Relaxed structures from a DFT study of interstitial B at the coherent twin boundary on (111) in Cu (Fm-3m)

They can include metastable forms and reference structures, such as a clean host or a free molecule. Learned potentials proposed many of the starting structures, and made any amorphous part.

A guest at one site (BCu192), relaxed in r2SCAN:
193
Lattice="7.5852 -4.3793 0 0 8.7586 0 0 0 33.0426" pbc="T T T"
Cu 5.05 -2.914 2.029
Cu 7.584 -2.921 2.022
Cu 3.789 -0.73 2.026
Cu 6.311 -0.729 2.029
Cu 2.53 1.459 2.022
Cu 5.065 1.465 2.029
Cu 1.265 3.643 2.026
Cu 3.803 3.65 2.029
Cu 6.325 3.649 2.026
Cu 0.003 5.827 2.029
Cu 2.526 5.827 2.029
Cu 1.265 8.025 2.022
Cu 5.047 -1.456 4.108
Cu 7.566 -1.45 4.072
Cu 1.265 0.728 4.073
Cu 3.813 0.739 4.072
Cu 6.321 0.728 4.095
Cu 2.548 2.929 4.072
Cu 5.068 2.923 4.108
Cu 1.265 5.095 4.108
Cu 3.793 5.107 4.095
Cu 6.301 5.118 4.072
Cu 0 7.274 4.072
Cu 2.529 7.274 4.072
Cu 2.627 -0.059 6.079
Cu 1.265 2.301 6.079
Cu 7.488 4.321 6.079
Cu 6.322 -2.192 6.181
Cu 5.083 -0.008 6.174
Cu 7.578 0.024 6.174
Cu 3.792 2.187 6.181
Cu 6.303 2.168 6.174
Cu 2.536 4.403 6.174
Cu 5.031 4.371 6.174
Cu 3.812 6.547 6.174
Cu 1.265 6.568 6.181
B 1.265 0.728 7.214
Cu 3.793 -0.732 8.26
Cu 6.3 -0.717 8.27
Cu 7.583 1.432 8.27
Cu 5.081 1.468 8.27
Cu 1.265 3.647 8.26
Cu 6.321 3.647 8.26
Cu 3.814 3.663 8.27
Cu 2.532 5.811 8.27
Cu 5.033 5.847 8.27
Cu 7.498 -2.871 8.375
Cu 2.616 1.508 8.375
Cu 1.265 7.926 8.375
Cu 5.044 0.012 10.344
Cu 7.58 -0.02 10.344
Cu 6.34 2.192 10.344
Cu 2.534 4.359 10.344
Cu 5.07 4.391 10.344
Cu 3.774 6.571 10.344
Cu 6.287 -2.172 10.382
Cu 2.532 -0.004 10.388
Cu 1.265 2.192 10.388
Cu 3.827 2.207 10.382
Cu 7.582 4.375 10.388
Cu 1.265 6.527 10.382
Cu 6.32 -3.646 12.426
Cu 5.043 -1.454 12.42
Cu 7.58 -1.464 12.426
Cu 1.265 0.728 12.441
Cu 3.794 0.733 12.426
Cu 6.321 0.728 12.404
Cu 2.534 2.915 12.426
Cu 5.071 2.926 12.42
Cu 1.265 5.091 12.42
Cu 3.793 5.107 12.404
Cu 0.005 7.293 12.426
Cu 2.524 7.293 12.426
Cu 7.584 -2.921 14.489
Cu 3.79 -0.73 14.482
Cu 6.319 -0.73 14.475
Cu 2.53 1.458 14.489
Cu 5.06 1.459 14.475
Cu 1.265 3.644 14.482
Cu 3.795 3.649 14.475
Cu 6.324 3.649 14.482
Cu 0 5.834 14.475
Cu 2.529 5.834 14.475
Cu 5.055 5.838 14.475
Cu 1.265 8.025 14.489
Cu 6.319 -2.19 16.538
Cu 2.529 -0.002 16.543
Cu 5.057 -0.002 16.537
Cu 1.265 2.187 16.543
Cu 3.796 2.189 16.538
Cu 6.321 2.187 16.537
Cu 0 4.377 16.537
Cu 2.529 4.377 16.537
Cu 5.057 4.377 16.537
Cu 1.265 6.564 16.538
Cu 3.793 6.567 16.537
Cu 0 8.757 16.543
Cu 5.056 -1.461 18.598
Cu 1.265 0.728 18.599
Cu 3.794 0.728 18.596
Cu 6.321 0.728 18.595
Cu -0.001 2.918 18.596
Cu 2.53 2.918 18.596
Cu 5.058 2.918 18.598
Cu 1.265 5.106 18.598
Cu 3.793 5.107 18.595
Cu 6.32 5.108 18.596
Cu 0 7.296 18.596
Cu 2.529 7.296 18.596
Cu 3.792 -0.732 20.655
Cu 6.321 -0.732 20.655
Cu 0 1.458 20.654
Cu 2.529 1.458 20.654
Cu 5.058 1.457 20.655
Cu 1.265 3.647 20.655
Cu 3.793 3.648 20.655
Cu 6.322 3.648 20.655
Cu 0 5.837 20.655
Cu 2.529 5.837 20.655
Cu 5.057 5.837 20.655
Cu 1.265 8.026 20.654
Cu 6.321 -2.192 22.711
Cu 2.528 -0.002 22.712
Cu 5.057 -0.003 22.712
Cu 1.265 2.187 22.712
Cu 3.793 2.188 22.711
Cu 6.321 2.188 22.712
Cu 0.001 4.377 22.712
Cu 2.528 4.377 22.712
Cu 5.057 4.377 22.712
Cu 1.265 6.567 22.711
Cu 3.793 6.567 22.712
Cu 0.001 8.757 22.712
Cu 5.058 -1.462 24.776
Cu 1.265 0.728 24.776
Cu 3.793 0.728 24.774
Cu 6.321 0.728 24.774
Cu 0 2.918 24.774
Cu 2.529 2.918 24.774
Cu 5.056 2.917 24.776
Cu 1.265 5.108 24.776
Cu 3.793 5.107 24.774
Cu 6.321 5.107 24.774
Cu 0 7.297 24.774
Cu 2.529 7.297 24.774
Cu 6.322 -2.192 26.838
Cu 2.529 -0.002 26.837
Cu 5.057 -0.002 26.837
Cu 1.265 2.188 26.837
Cu 3.792 2.187 26.838
Cu 6.322 2.187 26.837
Cu 0 4.377 26.837
Cu 2.529 4.377 26.837
Cu 5.057 4.377 26.837
Cu 1.265 6.567 26.838
Cu 3.793 6.567 26.837
Cu 0 8.756 26.837
Cu 3.793 -0.732 28.895
Cu 6.32 -0.732 28.895
Cu 0.001 1.457 28.894
Cu 2.528 1.457 28.894
Cu 5.057 1.458 28.895
Cu 1.265 3.648 28.895
Cu 3.794 3.647 28.895
Cu 6.321 3.647 28.895
Cu 0.001 5.836 28.895
Cu 2.528 5.836 28.895
Cu 5.057 5.838 28.895
Cu 1.265 8.027 28.894
Cu 6.321 -3.65 30.951
Cu 5.056 -1.461 30.956
Cu 1.265 0.728 30.952
Cu 3.793 0.729 30.951
Cu 6.321 0.728 30.954
Cu -0.001 2.917 30.951
Cu 2.53 2.917 30.951
Cu 5.059 2.918 30.956
Cu 1.265 5.105 30.956
Cu 3.793 5.107 30.954
Cu 0.001 7.296 30.951
Cu 2.528 7.296 30.951
Cu 6.319 -2.191 33.013
Cu 2.528 -0.002 33.007
Cu 5.055 0.001 33.012
Cu 7.584 -0.006 33.012
Cu 1.265 2.187 33.007
Cu 3.795 2.189 33.013
Cu 6.325 2.188 33.012
Cu 2.53 4.373 33.012
Cu 5.06 4.38 33.012
Cu 1.265 6.565 33.013
Cu 3.789 6.567 33.012
Cu 0.001 8.757 33.007

A guest at one site (BCu192), relaxed in r2SCAN:
193
Lattice="7.5852 -4.3793 0 0 8.7586 0 0 0 33.0426" pbc="T T T"
Cu 3.782 -0.725 2.041
Cu 6.302 -0.72 2.006
Cu 0 1.458 2.005
Cu 2.548 1.469 2.006
Cu 5.057 1.458 2.03
Cu 6.321 3.625 2.006
Cu 1.284 3.659 2.006
Cu 3.804 3.654 2.041
Cu 0 5.825 2.041
Cu 2.529 5.837 2.03
Cu 5.037 5.849 2.006
Cu 1.265 8.005 2.006
Cu 1.359 0.673 4.014
Cu 0 3.028 4.014
Cu 6.226 5.053 4.014
Cu 5.054 -1.46 4.113
Cu 3.817 0.723 4.109
Cu 6.314 0.752 4.109
Cu 2.531 2.919 4.113
Cu 5.04 2.9 4.109
Cu 1.272 5.131 4.109
Cu 3.769 5.102 4.109
Cu 0 7.294 4.113
Cu 2.545 7.279 4.109
B 0 1.458 5.157
Cu 2.529 -0.002 6.194
Cu 5.038 0.017 6.199
Cu 3.819 2.195 6.199
Cu 6.314 2.162 6.199
Cu 0 4.379 6.194
Cu 2.547 4.397 6.199
Cu 5.056 4.377 6.194
Cu 1.271 6.542 6.199
Cu 3.767 6.574 6.199
Cu 6.223 -2.135 6.292
Cu 1.363 2.245 6.292
Cu 0 8.644 6.292
Cu 3.801 -0.736 8.272
Cu 6.32 -0.708 8.306
Cu 2.549 1.447 8.306
Cu 0 1.458 8.302
Cu 5.057 1.458 8.285
Cu 3.784 3.643 8.272
Cu 6.302 3.636 8.306
Cu 1.265 3.671 8.306
Cu 0 5.847 8.272
Cu 2.529 5.837 8.285
Cu 5.037 5.827 8.306
Cu 1.284 8.015 8.306
Cu 3.787 -2.187 10.358
Cu 6.319 -2.19 10.354
Cu 2.532 -0.003 10.357
Cu 5.051 0.001 10.358
Cu 1.266 2.189 10.354
Cu 3.798 2.192 10.358
Cu 6.322 2.181 10.358
Cu 0 4.382 10.357
Cu 2.535 4.381 10.358
Cu 5.054 4.376 10.357
Cu 1.264 6.561 10.358
Cu 0 8.755 10.354
Cu 5.057 -1.461 12.412
Cu 1.264 0.728 12.412
Cu 3.791 0.731 12.416
Cu 6.32 0.725 12.416
Cu 0 2.918 12.412
Cu 2.529 2.918 12.412
Cu 5.06 2.918 12.416
Cu 1.266 5.105 12.416
Cu 3.795 5.11 12.416
Cu 6.321 5.108 12.412
Cu 0 7.297 12.412
Cu 2.525 7.298 12.416
Cu 5.058 -2.921 14.473
Cu 3.793 -0.731 14.47
Cu 6.321 -0.733 14.473
Cu 0 1.458 14.47
Cu 2.527 1.459 14.473
Cu 5.057 1.458 14.472
Cu 1.264 3.647 14.473
Cu 3.793 3.648 14.47
Cu 6.322 3.649 14.473
Cu 0 5.838 14.47
Cu 2.529 5.837 14.472
Cu 1.264 8.028 14.473
Cu 6.322 -2.192 16.531
Cu 0 0 16.531
Cu 2.529 -0.002 16.53
Cu 5.057 -0.002 16.529
Cu 1.263 2.188 16.531
Cu 3.792 2.188 16.529
Cu 6.321 2.188 16.529
Cu 0 4.379 16.53
Cu 2.528 4.378 16.529
Cu 5.056 4.377 16.53
Cu 1.264 6.568 16.529
Cu 3.793 6.567 16.529
Cu 5.057 -1.462 18.587
Cu 1.265 0.728 18.588
Cu 3.793 0.729 18.588
Cu 6.321 0.729 18.588
Cu 0 2.919 18.588
Cu 2.528 2.918 18.587
Cu 5.057 2.917 18.588
Cu 1.265 5.108 18.588
Cu 3.792 5.108 18.588
Cu 6.321 5.107 18.588
Cu 0 7.298 18.587
Cu 2.529 7.297 18.588
Cu 3.793 -0.732 20.645
Cu 6.321 -0.731 20.646
Cu 0 1.458 20.644
Cu 2.529 1.458 20.646
Cu 5.057 1.458 20.648
Cu 1.265 3.648 20.646
Cu 3.792 3.648 20.645
Cu 6.321 3.647 20.646
Cu 0 5.838 20.645
Cu 2.529 5.837 20.648
Cu 5.057 5.838 20.646
Cu 1.265 8.027 20.646
Cu 3.793 -2.191 22.704
Cu 6.321 -2.191 22.702
Cu 2.529 -0.002 22.703
Cu 5.057 -0.002 22.704
Cu 1.264 2.188 22.702
Cu 3.792 2.189 22.704
Cu 6.322 2.188 22.704
Cu 0 4.378 22.703
Cu 2.529 4.377 22.704
Cu 5.057 4.377 22.703
Cu 1.264 6.567 22.704
Cu 0 8.757 22.702
Cu 5.057 -1.461 24.767
Cu 1.265 0.728 24.765
Cu 3.793 0.729 24.766
Cu 6.321 0.728 24.766
Cu 0 2.919 24.765
Cu 2.528 2.918 24.767
Cu 5.057 2.918 24.766
Cu 1.265 5.107 24.766
Cu 3.793 5.108 24.766
Cu 6.321 5.107 24.765
Cu 0 7.298 24.767
Cu 2.528 7.297 24.766
Cu 3.792 -2.19 26.829
Cu 6.322 -2.192 26.827
Cu 0 -0.001 26.827
Cu 2.529 -0.002 26.829
Cu 5.056 -0.002 26.829
Cu 1.264 2.188 26.827
Cu 3.793 2.189 26.829
Cu 6.322 2.187 26.829
Cu 0 4.378 26.829
Cu 2.53 4.378 26.829
Cu 5.057 4.378 26.829
Cu 1.264 6.567 26.829
Cu 5.057 -2.92 28.884
Cu 3.791 -0.731 28.889
Cu 6.32 -0.732 28.884
Cu 0 1.458 28.884
Cu 2.528 1.46 28.884
Cu 5.057 1.458 28.887
Cu 1.265 3.647 28.884
Cu 3.794 3.649 28.889
Cu 6.322 3.647 28.884
Cu 0 5.836 28.889
Cu 2.529 5.837 28.887
Cu 1.263 8.027 28.884
Cu 5.055 -1.46 30.946
Cu 1.264 0.729 30.94
Cu 3.79 0.732 30.946
Cu 6.319 0.725 30.946
Cu 0 2.917 30.94
Cu 2.531 2.919 30.946
Cu 5.061 2.918 30.946
Cu 1.266 5.104 30.946
Cu 3.795 5.111 30.946
Cu 6.322 5.108 30.94
Cu 0 7.295 30.946
Cu 2.524 7.298 30.946
Cu 3.785 -2.184 33.005
Cu 6.319 -2.19 32.997
Cu 2.525 0.001 33.002
Cu 5.047 0.001 33.005
Cu 1.266 2.189 32.997
Cu 3.8 2.196 33.005
Cu 6.324 2.178 33.005
Cu 0 4.373 33.002
Cu 2.539 4.38 33.005
Cu 5.061 4.38 33.002
Cu 1.262 6.557 33.005
Cu 0 8.755 32.997

A guest at one site (BCu192), relaxed in r2SCAN:
193
Lattice="7.5852 -4.3793 0 0 8.7586 0 0 0 33.0426" pbc="T T T"
Cu 3.889 -0.787 1.949
Cu 2.529 1.57 1.949
Cu 1.168 7.972 1.949
Cu 7.584 -2.92 2.048
Cu 6.346 -0.737 2.044
Cu 7.568 1.44 2.044
Cu 5.059 1.459 2.048
Cu 6.296 3.642 2.044
Cu 1.257 3.673 2.044
Cu 3.8 3.673 2.044
Cu 2.529 5.836 2.048
Cu 5.075 5.819 2.044
B 2.529 -0.001 3.089
Cu 5.058 -1.462 4.13
Cu 7.568 -1.442 4.135
Cu 6.346 0.735 4.135
Cu 2.529 2.92 4.13
Cu 5.075 2.937 4.135
Cu 7.584 2.917 4.13
Cu 1.257 5.083 4.135
Cu 3.8 5.083 4.135
Cu 6.296 5.114 4.135
Cu 1.168 0.784 4.228
Cu 3.889 0.784 4.228
Cu 2.529 7.186 4.228
Cu 6.331 -2.197 6.202
Cu 2.529 -0.001 6.234
Cu 5.077 -0.012 6.236
Cu 1.264 2.211 6.236
Cu 3.794 2.211 6.236
Cu 6.311 2.183 6.202
Cu 0 4.378 6.214
Cu 2.529 4.389 6.202
Cu 5.057 4.378 6.214
Cu 7.565 4.367 6.236
Cu 1.245 6.555 6.236
Cu 3.812 6.555 6.236
Cu 5.067 -2.923 8.286
Cu 3.794 -0.732 8.29
Cu 6.328 -0.739 8.286
Cu 0.004 1.456 8.287
Cu 2.529 1.46 8.29
Cu 5.054 1.456 8.287
Cu 7.576 1.456 8.286
Cu 6.314 3.641 8.286
Cu 1.267 3.658 8.286
Cu 3.79 3.658 8.286
Cu 2.529 5.841 8.287
Cu 1.263 8.027 8.29
Cu 5.059 -0.002 10.348
Cu 1.264 2.19 10.348
Cu 3.793 2.19 10.348
Cu 7.584 4.377 10.348
Cu 1.263 6.566 10.348
Cu 3.795 6.566 10.348
Cu 6.323 -2.192 10.351
Cu 2.529 -0.001 10.351
Cu 6.32 2.187 10.351
Cu 0 4.378 10.352
Cu 2.529 4.379 10.351
Cu 5.057 4.378 10.352
Cu 6.321 -3.65 12.408
Cu 5.057 -1.461 12.407
Cu 1.264 0.729 12.405
Cu 3.793 0.729 12.405
Cu 6.321 0.729 12.408
Cu 0 2.918 12.408
Cu 2.529 2.918 12.407
Cu 5.057 2.918 12.408
Cu 1.265 5.108 12.408
Cu 3.792 5.108 12.408
Cu 0 7.297 12.407
Cu 2.529 7.297 12.405
Cu 1.265 -0.731 14.464
Cu 3.792 -0.731 14.464
Cu 6.321 -0.731 14.465
Cu 0 1.458 14.465
Cu 2.529 1.457 14.464
Cu 5.057 1.458 14.465
Cu 1.265 3.648 14.465
Cu 3.793 3.648 14.465
Cu 6.321 3.648 14.465
Cu 0 5.838 14.465
Cu 2.529 5.837 14.465
Cu 5.057 5.838 14.465
Cu 3.793 -2.191 16.523
Cu 6.322 -2.191 16.522
Cu 2.529 -0.001 16.524
Cu 5.057 -0.002 16.523
Cu 1.265 2.188 16.523
Cu 3.792 2.188 16.523
Cu 6.321 2.188 16.522
Cu 0 4.378 16.523
Cu 2.529 4.378 16.522
Cu 5.057 4.378 16.523
Cu 1.264 6.568 16.523
Cu 0.001 8.757 16.523
Cu 5.058 -1.462 18.58
Cu 1.265 0.728 18.581
Cu 3.793 0.728 18.581
Cu 6.321 0.729 18.581
Cu 0.001 2.918 18.581
Cu 2.529 2.919 18.58
Cu 5.057 2.918 18.581
Cu 1.265 5.108 18.581
Cu 3.793 5.108 18.581
Cu 6.322 5.108 18.581
Cu 0 7.297 18.58
Cu 2.529 7.297 18.581
Cu 3.793 -0.731 20.638
Cu 6.321 -0.732 20.639
Cu 0 1.459 20.639
Cu 2.529 1.459 20.638
Cu 5.058 1.459 20.639
Cu 1.265 3.648 20.639
Cu 3.793 3.648 20.639
Cu 6.321 3.648 20.639
Cu 0 5.838 20.639
Cu 2.529 5.837 20.639
Cu 5.057 5.838 20.639
Cu 1.264 8.027 20.638
Cu 6.321 -2.191 22.697
Cu 2.529 -0.001 22.694
Cu 5.057 -0.001 22.696
Cu 1.264 2.189 22.696
Cu 3.793 2.189 22.696
Cu 6.322 2.188 22.697
Cu 0 4.378 22.696
Cu 2.529 4.378 22.697
Cu 5.057 4.378 22.696
Cu 1.264 6.567 22.696
Cu 3.793 6.567 22.696
Cu 0 8.757 22.696
Cu 6.321 -3.65 24.759
Cu 2.529 -1.461 24.757
Cu 5.057 -1.461 24.759
Cu 1.265 0.728 24.757
Cu 3.792 0.728 24.757
Cu 6.322 0.729 24.759
Cu -0.001 2.918 24.759
Cu 2.529 2.918 24.759
Cu 5.058 2.918 24.759
Cu 1.265 5.107 24.759
Cu 3.792 5.107 24.759
Cu 0.001 7.298 24.759
Cu 6.32 -2.19 26.825
Cu 0 0 26.82
Cu 2.529 -0.001 26.82
Cu 5.057 0 26.82
Cu 1.263 2.187 26.82
Cu 3.794 2.187 26.82
Cu 6.323 2.189 26.825
Cu 0 4.378 26.823
Cu 2.529 4.376 26.825
Cu 5.057 4.378 26.823
Cu 1.266 6.567 26.82
Cu 3.792 6.567 26.82
Cu 7.583 -2.92 28.881
Cu 1.265 -0.731 28.875
Cu 3.792 -0.731 28.875
Cu 6.319 -0.728 28.88
Cu 2.529 1.458 28.875
Cu 5.059 1.46 28.881
Cu 1.263 3.644 28.88
Cu 3.795 3.644 28.88
Cu 6.324 3.651 28.88
Cu 0.004 5.838 28.88
Cu 2.529 5.835 28.881
Cu 5.053 5.838 28.88
Cu 6.314 -3.643 30.94
Cu 5.053 -1.459 30.937
Cu 7.575 -1.458 30.94
Cu 1.263 0.729 30.932
Cu 3.795 0.729 30.932
Cu 6.329 0.736 30.94
Cu 2.529 2.914 30.937
Cu 5.067 2.921 30.94
Cu 1.267 5.097 30.94
Cu 3.79 5.097 30.94
Cu 0.004 7.3 30.937
Cu 2.529 7.295 30.932
Cu 6.311 -2.185 33.018
Cu 2.529 -0.001 32.983
Cu 5.077 0.01 32.983
Cu 1.245 2.2 32.983
Cu 3.812 2.2 32.983
Cu 6.332 2.194 33.018
Cu 0 4.378 33.007
Cu 2.529 4.366 33.018
Cu 5.057 4.378 33.007
Cu 7.566 4.389 32.983
Cu 1.264 6.545 32.983
Cu 3.793 6.545 32.983
